Relaxed structures from a DFT study of the aqueous equilibrium [Co(H2O)6]³⁺ + C2O4²⁻ ⇌ [Co(C2O4)(H2O)4]⁺ + 2 H2O; ligand, in any protonation state: oxalate

They can include metastable forms and fragments. Learned potentials proposed many of the starting structures.

A dissolved species (2 C, 1 Co, 8 H and 8 O atoms, charge +1, singlet), relaxed in B3LYP-D4 in a continuum of water:
19
pbc="F F F"
Co 0.065 -0.155 0.209
O 0.587 -0.042 -1.58
C -0.01 0.909 -2.232
O 0.173 1.168 -3.41
C -1.009 1.714 -1.357
O -1.058 1.3 -0.127
O -1.664 2.64 -1.807
O 1.476 1.063 0.695
O -0.569 -0.313 2.045
O -1.343 -1.363 -0.318
O 1.311 -1.613 0.559
H 0.136 -0.245 2.715
H -1.623 -1.954 0.404
H 1.14 1.957 0.889
H 1.831 -1.843 -0.232
H -1.217 0.379 2.27
H 1.969 0.781 1.488
H -1.078 -1.942 -1.056
H 0.882 -2.44 0.844

A dissolved species (2 C, 1 Co, 8 H and 8 O atoms, charge +1, singlet), relaxed in B3LYP-D4 in a continuum of water:
19
pbc="F F F"
Co 0.065 -0.138 0.198
O 0.571 0.008 -1.594
C -0.099 0.911 -2.244
O 0.065 1.188 -3.42
C -1.164 1.63 -1.369
O -1.186 1.206 -0.141
O -1.889 2.501 -1.818
O 1.346 1.223 0.67
O -0.539 -0.331 2.039
O -1.227 -1.475 -0.307
O 1.441 -1.472 0.543
H 0.172 -0.228 2.697
H -1.429 -2.091 0.422
H 0.95 1.947 1.188
H 1.878 -1.771 -0.276
H -1.216 0.33 2.274
H 2.073 0.868 1.214
H -0.921 -2.026 -1.051
H 1.11 -2.279 0.977

A dissolved species (2 C, 1 Co, 8 H and 8 O atoms, charge +1, singlet), relaxed in B3LYP-D4 in a continuum of water:
19
pbc="F F F"
Co -0.134 0.069 -0.187
O 1.303 0.745 0.791
C 1.342 0.302 2.011
O 2.191 0.602 2.834
C 0.181 -0.676 2.344
O -0.623 -0.877 1.345
O 0.064 -1.187 3.446
O -1.216 1.542 0.436
O -1.679 -0.65 -1.135
O 0.382 1.132 -1.739
O 0.982 -1.407 -0.723
H -1.096 2.334 -0.12
H -2.167 1.33 0.39
H -1.588 -0.723 -2.102
H -1.933 -1.536 -0.82
H 0.327 0.665 -2.593
H 1.299 1.455 -1.673
H 0.554 -2.004 -1.364
H 1.814 -1.117 -1.14

A dissolved species (2 C, 1 Co, 8 H and 8 O atoms, charge +1, singlet), relaxed in B3LYP-D4 in a continuum of water:
19
pbc="F F F"
Co -0.103 0.109 -0.208
O 1.434 0.611 0.725
C 1.487 0.122 1.927
O 2.382 0.336 2.728
C 0.279 -0.794 2.266
O -0.564 -0.913 1.284
O 0.164 -1.34 3.351
O -1.01 1.622 0.577
O -1.768 -0.384 -1.095
O 0.425 1.213 -1.726
O 0.84 -1.393 -0.96
H -1.927 1.69 0.253
H -0.582 2.465 0.341
H -2.163 -1.183 -0.701
H -1.691 -0.57 -2.048
H 1.391 1.33 -1.769
H 0.161 0.874 -2.601
H 0.665 -2.214 -0.463
H 0.579 -1.578 -1.881

A dissolved species (2 C, 1 Co, 8 H and 8 O atoms, charge +1, singlet), relaxed in B3LYP-D4 in a continuum of water:
19
pbc="F F F"
Co -0.073 0.191 0.042
O 0.622 -1.317 0.897
C 0.632 -2.376 0.144
O 1.023 -3.476 0.498
C 0.094 -2.111 -1.289
O -0.27 -0.88 -1.476
O 0.035 -2.992 -2.131
O -0.86 1.708 -0.891
O 1.697 0.673 -0.548
O -1.841 -0.329 0.604
O 0.13 1.251 1.671
H -0.476 2.573 -0.66
H -0.796 1.633 -1.861
H 1.828 1.633 -0.651
H 2.393 0.368 0.064
H -1.878 -0.603 1.538
H -2.487 0.396 0.506
H -0.654 1.787 1.89
H 0.881 1.872 1.654

A dissolved species (2 C, 1 Co, 8 H and 8 O atoms, charge +1, singlet), relaxed in B3LYP-D4 in a continuum of water:
19
pbc="F F F"
Co 0.045 0.18 0.083
O 0.191 -1.56 0.748
C 0.107 -2.471 -0.171
O 0.177 -3.673 0.029
C -0.098 -1.884 -1.594
O -0.197 -2.595 -2.581
O -0.149 -0.585 -1.609
O -0.095 1.976 -0.674
O 0.302 0.906 1.872
O -1.865 0.088 0.319
O 1.955 0.214 -0.173
H 0.626 2.572 -0.402
H -0.923 2.438 -0.45
H -0.137 1.761 2.029
H -0.011 0.306 2.574
H -2.202 0.684 1.013
H -2.354 0.312 -0.494
H 2.219 0.596 -1.03
H 2.411 0.736 0.512

A dissolved species (2 C, 1 Co, 8 H and 8 O atoms, charge +1, singlet), relaxed in B3LYP-D4 in a continuum of water:
19
pbc="F F F"
Co -0.055 0.178 0.096
O 0.225 -1.534 0.79
C 0.227 -2.463 -0.115
O 0.399 -3.651 0.104
C -0.018 -1.917 -1.549
O -0.052 -2.649 -2.524
O -0.179 -0.628 -1.584
O -0.37 1.938 -0.692
O 0.031 0.951 1.881
O -1.953 -0.059 0.329
O 1.847 0.358 -0.158
H -1.06 2.456 -0.24
H 0.418 2.51 -0.715
H 0.509 0.387 2.516
H 0.456 1.827 1.921
H -2.461 0.171 -0.471
H -2.312 0.491 1.049
H 2.083 0.62 -1.067
H 2.267 1.011 0.431

A dissolved species (2 C, 1 Co, 10 H and 9 O atoms, charge +1, quintet), relaxed in B3LYP-D4 in a continuum of water:
22
pbc="F F F"
Co -0.663 -0.241 0.154
O 1.405 0.088 0.31
C 2.197 0.656 -0.483
O 1.966 1.153 -1.597
C 3.653 0.74 -0.005
O 4.009 0.261 1.099
O 4.539 1.288 -0.695
O -0.717 -1.232 2.031
O -0.209 -2.144 -0.674
O -0.7 0.641 -1.772
O -1.033 1.629 1.081
O -2.768 -0.548 0.104
H -1.065 -0.707 2.769
H 0.137 -1.576 2.339
H 0.164 -2.128 -1.57
H -0.947 -2.775 -0.711
H -1.267 1.425 -1.85
H 0.223 0.951 -1.942
H -1.965 1.83 1.264
H -0.684 2.405 0.614
H -3.211 -0.252 -0.708
H -3.064 -1.463 0.241

A dissolved species (2 C, 1 Co, 8 H and 8 O atoms, charge +1, quintet), relaxed in B3LYP-D4 in a continuum of water:
19
pbc="F F F"
Co 0.27 0.101 -0.416
O -0.165 -0.214 1.748
C -1.37 -0.374 1.446
O -1.809 -0.314 0.275
C -2.36 -0.659 2.572
O -3.581 -0.846 2.363
O -2.015 -0.722 3.774
O 2.352 0.231 -0.382
O 0.011 0.464 -2.453
O 0.041 2.149 -0.053
O 0.381 -1.96 -0.821
H 2.835 0.041 -1.203
H 2.735 1.051 -0.028
H -0.111 -0.312 -3.024
H 0.666 1.025 -2.899
H 0.689 2.745 -0.465
H -0.011 2.416 0.88
H 1.195 -2.267 -1.253
H 0.248 -2.553 -0.062

A dissolved species (2 C, 1 Co, 10 H and 9 O atoms, charge +1, quintet), relaxed in B3LYP-D4 in a continuum of water:
22
pbc="F F F"
Co 0.008 -0.672 0.096
O 0.491 1.181 -0.758
C 0.038 2.33 -0.525
O -0.813 2.68 0.309
C 0.625 3.451 -1.392
O 0.258 4.638 -1.274
O 1.504 3.212 -2.257
O -0.453 -2.599 0.879
O 1.374 -1.629 -1.204
O -1.345 0.259 1.437
O -1.537 -0.958 -1.322
O 1.621 -0.363 1.452
H -1.207 -2.633 1.49
H 0.272 -3.055 1.338
H 2.313 -1.445 -1.035
H 1.304 -2.596 -1.256
H -2.265 -0.041 1.358
H -1.348 1.217 1.196
H -2.283 -0.339 -1.256
H -1.934 -1.844 -1.342
H 1.895 -1.139 1.968
H 1.484 0.345 2.101

A dissolved species (2 C, 1 Co, 10 H and 9 O atoms, charge +1, quintet), relaxed in B3LYP-D4 in a continuum of water:
22
pbc="F F F"
Co -0.67 -0.147 -0.039
O 1.149 0.308 0.893
C 2.192 0.841 0.44
O 2.419 1.266 -0.705
C 3.347 0.981 1.441
O 3.234 0.578 2.625
O 4.437 1.495 1.119
O -1.414 -0.925 1.784
O 0.027 0.705 -1.875
O -1.456 1.749 0.47
O -2.539 -0.646 -0.921
O 0.144 -2.059 -0.481
H -2.701 -0.27 -1.801
H 0.965 0.959 -1.705
H -2.422 1.835 0.416
H -0.97 -1.726 2.109
H 0.886 -2.067 -1.106
H -2.363 -1.129 1.8
H -1.098 2.494 -0.04
H 0.049 0.082 -2.619
H -0.479 -2.731 -0.803
H -2.735 -1.594 -1.003

A dissolved species (2 C, 1 Co, 8 H and 8 O atoms, charge +1, quintet), relaxed in B3LYP-D4 in a continuum of water:
19
pbc="F F F"
Co 0.072 0.599 -0.577
O 0.241 -2.763 1.696
C 0.062 -1.675 1.163
O 0.531 -1.242 0.057
C -0.845 -0.631 1.858
O -1.025 0.453 1.317
O -1.387 -0.947 2.997
O 1.807 1.197 0.484
O -0.554 2.257 -0.76
O -1.497 -0.347 -1.635
O 1.187 0.419 -2.275
H -1.12 -1.855 3.255
H 2.228 1.998 0.129
H 2.504 0.519 0.495
H -1.118 2.681 -0.089
H -2.175 0.279 -1.942
H -1.975 -1.006 -1.102
H 0.916 -0.269 -2.907
H 2.149 0.334 -2.165

A dissolved species (2 C, 1 Co, 10 H and 9 O atoms, charge +1, quintet), relaxed in B3LYP-D4 in a continuum of water:
22
pbc="F F F"
Co 0.522 0.26 0.424
O -3.368 -2.161 -2.599
C -2.349 -2.199 -1.88
O -1.852 -3.332 -1.66
C -1.725 -0.929 -1.287
O -0.698 -1.115 -0.588
O -2.304 0.135 -1.559
O 1.732 -1.295 1.21
O -0.711 -0.035 2.129
O 1.754 0.436 -1.291
O 1.853 1.589 1.419
O -0.691 1.874 -0.221
H -0.235 2.52 -0.785
H 2.595 -1.411 0.78
H 1.952 1.451 2.375
H 1.313 0.774 -2.087
H -1.586 0.384 2.085
H 1.321 -2.175 1.206
H -0.333 0.241 2.98
H -1.396 1.471 -0.783
H 2.55 0.981 -1.182
H 1.654 2.534 1.313

A dissolved species (2 C, 1 Co, 6 H and 7 O atoms, charge +1, quintet), relaxed in B3LYP-D4 in a continuum of water:
16
pbc="F F F"
Co 0.376 0.588 0.376
O -2.451 -2.175 -0.166
C -1.583 -1.322 -0.212
O -0.885 -0.848 0.761
C -1.203 -0.678 -1.569
O -0.325 0.184 -1.586
O -1.816 -1.066 -2.64
O 1.233 0.128 2.185
O -0.046 2.289 0.544
O 2.181 0.289 -0.419
H -2.478 -1.759 -2.429
H 1.941 0.72 2.492
H 0.61 0.039 2.927
H -0.886 2.557 0.964
H 2.979 0.476 0.105
H 2.352 0.577 -1.333

A dissolved species (2 C, 1 Co, 8 H and 8 O atoms, charge +1, quintet), relaxed in B3LYP-D4 in a continuum of water:
19
pbc="F F F"
Co 0.144 0.616 -0.421
O 0.07 -2.926 1.551
C -0.007 -1.786 1.11
O 0.396 -1.336 -0.015
C -0.67 -0.686 1.978
O -0.737 0.459 1.541
O -1.132 -1.016 3.145
O 1.937 1.048 0.514
O -0.381 2.296 -0.709
O -1.676 -0.077 -1.31
O 1.253 0.291 -2.168
H -0.978 -1.971 3.311
H 1.87 1.512 1.366
H 2.575 1.549 -0.022
H -1.316 2.544 -0.826
H -1.639 -1.02 -1.541
H -1.9 0.385 -2.136
H 1.292 -0.645 -2.429
H 0.899 0.762 -2.942

A dissolved species (2 C, 1 Co, 8 H and 8 O atoms, charge +1, quintet), relaxed in B3LYP-D4 in a continuum of water:
19
pbc="F F F"
Co 0.1 0.599 -0.551
O 0.061 -2.838 1.623
C -0.029 -1.719 1.132
O 0.393 -1.307 0
C -0.733 -0.595 1.932
O -0.812 0.524 1.439
O -1.214 -0.882 3.104
O 1.989 0.974 0.299
O -0.437 2.293 -0.686
O -1.687 -0.157 -1.418
O 1.065 0.351 -2.33
H -1.046 -1.825 3.315
H 1.987 0.942 1.271
H 2.348 1.848 0.069
H -1.048 2.699 -0.046
H -1.627 -1.09 -1.684
H -1.971 0.326 -2.213
H 2.008 0.114 -2.288
H 0.654 -0.256 -2.969

A dissolved species (2 C, 1 Co, 8 H and 8 O atoms, charge +1, quintet), relaxed in B3LYP-D4 in a continuum of water:
19
pbc="F F F"
Co 0.087 0.504 -0.575
O 0.189 -2.789 1.799
C 0.05 -1.706 1.245
O 0.474 -1.337 0.098
C -0.73 -0.579 1.965
O -0.86 0.504 1.406
O -1.218 -0.823 3.144
O 1.969 1.002 0.251
O -0.495 2.174 -0.789
O -1.65 -0.377 -1.413
O 1.074 0.175 -2.332
H -1.005 -1.743 3.413
H 2.086 0.693 1.166
H 2.134 1.96 0.277
H -1.047 2.623 -0.124
H -1.512 -1.293 -1.709
H -1.99 0.1 -2.189
H 0.556 0.224 -3.153
H 1.888 0.686 -2.481

A dissolved species with 12 outer waters (2 C, 1 Co, 32 H and 20 O atoms, charge +1, singlet), relaxed in B3LYP-D4 in a continuum of water:
55
pbc="F F F"
Co -0.45 0.414 -0.396
O 0.022 0.454 -2.211
C -0.733 1.2 -2.935
O -0.624 1.322 -4.154
C -1.813 1.964 -2.125
O -1.763 1.717 -0.853
O -2.602 2.726 -2.664
O 0.823 1.817 -0.086
O -1.001 0.351 1.459
O -1.717 -0.968 -0.864
O 0.926 -0.884 -0.01
H -0.282 -0.031 2.031
H -2.106 -1.403 -0.062
H 1.064 1.944 0.883
H 1.411 -1.114 -0.849
H -1.199 1.248 1.879
H 1.675 1.593 -0.565
H -1.241 -1.697 -1.364
H 0.567 -1.747 0.341
O -2.522 3.978 0.636
H -3.486 4.067 0.681
H -2.364 3.193 0.069
O -2.485 -2.044 1.497
H -3.378 -2.29 1.783
H -2.277 -1.19 1.923
O 0.988 -0.515 3.066
H 1.558 -1.179 2.647
H 0.758 -0.88 3.935
O -1.353 2.643 2.687
H -1.827 3.237 2.054
H -1.915 2.573 3.495
O 4.258 -3.257 -2.545
H 4.986 -3.079 -1.928
H 3.982 -4.165 -2.339
O 1.532 -0.465 -4.779
H 0.773 0.145 -4.651
H 1.214 -1.134 -5.404
O 1.376 2.237 2.475
H 0.459 2.524 2.692
H 1.417 1.321 2.817
O 3.02 1.154 -1.455
H 3.823 1.113 -0.914
H 2.862 0.23 -1.751
O 2.199 -1.458 -2.296
H 2.939 -2.103 -2.395
H 1.959 -1.135 -3.2
O -0.339 -2.963 -2.011
H 0.52 -2.548 -2.229
H -0.185 -3.364 -1.132
O -0.082 -3.229 0.812
H 0.383 -3.747 1.486
H -0.955 -2.993 1.198
O -2.912 2.436 4.945
H -3.496 1.661 4.924
H -2.387 2.322 5.753
